Relaxed structures: Fm-3m Ag(111) on Fddd TiSi2(010)

3 cells of Ag(111) on 1 of TiSi2(010), with [11-2] along [100]; the film is strained by −1.8% and −4.5% in the plane and +2.6% along its normal. The learned potential PET-MAD placed the film on the substrate, for up to three pairs of terminations. DFT then relaxed up to 6 Å on each side of the interface, with the rest of the substrate held and the rest of the film rigid, and the same atoms of each slab alone.

The strained slab of Fm-3m Ag(111) alone (Ag15), relaxed in r2SCAN+rVV10:
15
Lattice="4.7772 0 0 2.3886 4.2541 0 0 0 23.04" pbc="T T F"
Ag 4.799 1.406 6.683
Ag 2.411 2.824 6.683
Ag 4.8 4.242 6.681
Ag 1.651 1.404 9.112
Ag 4.04 2.822 9.113
Ag 6.428 4.24 9.114
Ag 3.281 1.405 11.52
Ag 5.67 2.822 11.52
Ag 3.281 4.24 11.52
Ag 4.904 1.403 13.924
Ag 2.515 2.821 13.924
Ag 4.904 4.239 13.924
Ag 1.737 1.403 16.358
Ag 4.125 2.821 16.358
Ag 6.514 4.239 16.358
